Relaxed structures: I-4 ZnGa2Se4(100) on Fd-3m Si(100)

1 cell of ZnGa2Se4(100) on 4 of Si(100), with [010] along [001]; the film is strained by −0.1% and −1.8% in the plane and +1.1% along its normal. The learned potential PET-MAD placed the film on the substrate, for up to three pairs of terminations. DFT then relaxed up to 6 Å on each side of the interface, with the rest of the substrate held and the rest of the film rigid, and the same atoms of each slab alone.

The interface (14 Ga, 8 H, 28 Se, 68 Si and 7 Zn atoms), relaxed in r2SCAN+rVV10:
125
Lattice="3.8403 3.8403 0 -7.6806 7.6806 0 0 0 57.6" pbc="T T F"
H -1.918 5.5 6.98
H 1.923 5.5 6.98
H -5.758 9.34 6.98
H -1.918 9.34 6.98
H -1.926 3.691 8.13
H 1.915 3.691 8.13
H -5.766 7.531 8.13
H -1.926 7.531 8.13
Si -1.921 2.223 8.354
Si 1.92 2.223 8.354
Si -5.761 6.063 8.354
Si -1.921 6.063 8.354
Si -0.001 1.896 9.645
Si -3.842 5.736 9.645
Si -0.001 5.736 9.645
Si -3.842 9.576 9.645
Si 0 3.818 11.001
Si -3.84 7.658 11.001
Si 0 7.658 11.001
Si -3.84 11.498 11.001
Si -1.921 3.842 12.357
Si 1.92 3.842 12.357
Si -5.761 7.683 12.357
Si -1.921 7.683 12.357
Si -1.92 1.92 13.712
Si 1.92 1.92 13.712
Si -5.76 5.76 13.712
Si -1.92 5.76 13.712
Si 0 1.92 15.069
Si -3.84 5.76 15.069
Si 0 5.76 15.069
Si -3.84 9.601 15.069
Si 0 0 16.427
Si -3.84 3.84 16.427
Si 0 3.84 16.427
Si -3.84 7.681 16.427
Si -1.92 3.84 17.785
Si 1.92 3.84 17.785
Si -5.76 7.681 17.785
Si -1.92 7.681 17.785
Si -1.92 1.92 19.143
Si 1.92 1.92 19.143
Si -5.76 5.76 19.143
Si -1.92 5.76 19.143
Si 0 1.92 20.5
Si -3.84 5.76 20.5
Si 0 5.76 20.5
Si -3.84 9.601 20.5
Si 0 0 21.858
Si -3.84 3.84 21.858
Si 0 3.84 21.858
Si -3.84 7.681 21.858
Si -1.92 3.84 23.216
Si 1.92 3.84 23.216
Si -5.76 7.681 23.216
Si -1.92 7.681 23.216
Si -1.92 1.92 24.574
Si 1.92 1.92 24.574
Si -5.76 5.76 24.574
Si -1.92 5.76 24.574
Si -3.84 5.712 25.945
Si 0.002 5.745 25.904
Si -3.857 9.611 25.909
Si 0.013 1.964 25.973
Si -3.91 7.67 27.223
Si 3.797 3.843 27.277
Si 0.023 7.595 27.311
Si 0.115 3.927 27.356
Si -2.002 7.69 28.549
Si -1.831 3.686 28.639
Si -5.819 7.718 28.595
Si 2.022 3.877 28.845
Si -2.179 5.688 29.758
Si -2.274 9.605 29.87
Si 1.557 1.881 30.059
Si -0.927 1.981 30.113
Se -4.127 5.775 31.122
Se -0.456 5.606 31.241
Zn -4.115 9.284 31.473
Ga -0.972 3.236 32.264
Ga -0.762 7.632 32.579
Se -2.999 7.817 33.366
Se 1.128 3.578 33.513
Se -6.649 7.554 33.517
Se -2.658 3.803 33.923
Ga 1.032 1.703 35.015
Ga -2.84 9.57 35.03
Zn 1.033 5.478 35.082
Se -4.637 5.583 36.316
Se -1.041 5.595 36.364
Se -0.849 1.614 36.542
Se -4.751 9.57 36.495
Ga -0.896 3.672 37.812
Zn -4.746 7.518 37.817
Ga -0.903 7.517 37.807
Se 1.129 3.663 39.124
Se -6.795 7.507 39.158
Se -2.817 3.794 39.26
Se -2.801 7.408 39.297
Ga 1.017 1.757 40.605
Zn 1.015 5.598 40.615
Ga -2.816 9.432 40.61
Se -4.631 5.583 41.922
Se -1.034 5.587 41.956
Se -0.881 1.648 42.095
Se -4.737 9.554 42.057
Ga -0.896 3.672 43.408
Zn -4.746 7.518 43.413
Ga -0.903 7.517 43.402
Se 1.129 3.663 44.72
Se -6.795 7.507 44.754
Se -2.811 3.794 44.857
Se -2.811 7.417 44.888
Ga 1.036 1.756 46.196
Zn 1.029 5.573 46.205
Ga -2.809 9.448 46.218
Se -4.643 5.484 47.521
Se -1 5.716 47.54
Se -0.854 1.628 47.724
Se -4.745 9.567 47.676
Ga -1.426 3.73 48.682
Zn -4.221 7.46 48.781
Ga -0.971 7.555 49.265
Se -2.777 3.569 50.52
Se -2.847 7.643 50.624

The strained slab of I-4 ZnGa2Se4(100) alone (14 Ga, 28 Se and 7 Zn atoms), relaxed in r2SCAN+rVV10:
49
Lattice="3.8403 3.8403 0 -7.6806 7.6806 0 0 0 33.6" pbc="T T F"
Se -4.89 5.612 6.794
Se -0.797 5.551 6.904
Ga -0.944 7.579 8.146
Zn -4.673 6.98 8.642
Ga -0.972 4.201 8.741
Se 1.136 3.619 9.684
Se -6.798 7.506 9.733
Se -2.945 3.757 9.878
Se -2.704 7.402 9.903
Ga 1.016 1.729 11.206
Zn 1.055 5.569 11.222
Ga -2.846 9.414 11.196
Se -4.648 5.58 12.514
Se -1.025 5.572 12.545
Se -0.869 1.622 12.704
Se -4.749 9.56 12.657
Ga -0.899 3.664 13.996
Zn -4.749 7.51 14.001
Ga -0.906 7.51 13.99
Se 1.125 3.655 15.308
Se -6.798 7.499 15.342
Se -2.821 3.786 15.443
Se -2.805 7.401 15.481
Ga 1.014 1.749 16.788
Zn 1.011 5.59 16.799
Ga -2.819 9.424 16.794
Se -4.635 5.575 18.106
Se -1.038 5.579 18.14
Se -4.741 9.547 18.241
Se -0.884 1.64 18.279
Ga -0.899 3.664 19.592
Zn -4.749 7.51 19.596
Ga -0.906 7.51 19.586
Se 1.125 3.655 20.904
Se -6.798 7.499 20.938
Se -2.814 3.786 21.04
Se -2.815 7.409 21.072
Ga 1.032 1.748 22.38
Zn 1.026 5.565 22.389
Ga -2.813 9.44 22.402
Se -4.646 5.477 23.705
Se -1.004 5.708 23.723
Se -0.858 1.621 23.908
Se -4.748 9.559 23.86
Ga -1.43 3.723 24.866
Zn -4.224 7.452 24.965
Ga -0.974 7.547 25.449
Se -2.781 3.561 26.703
Se -2.85 7.635 26.807
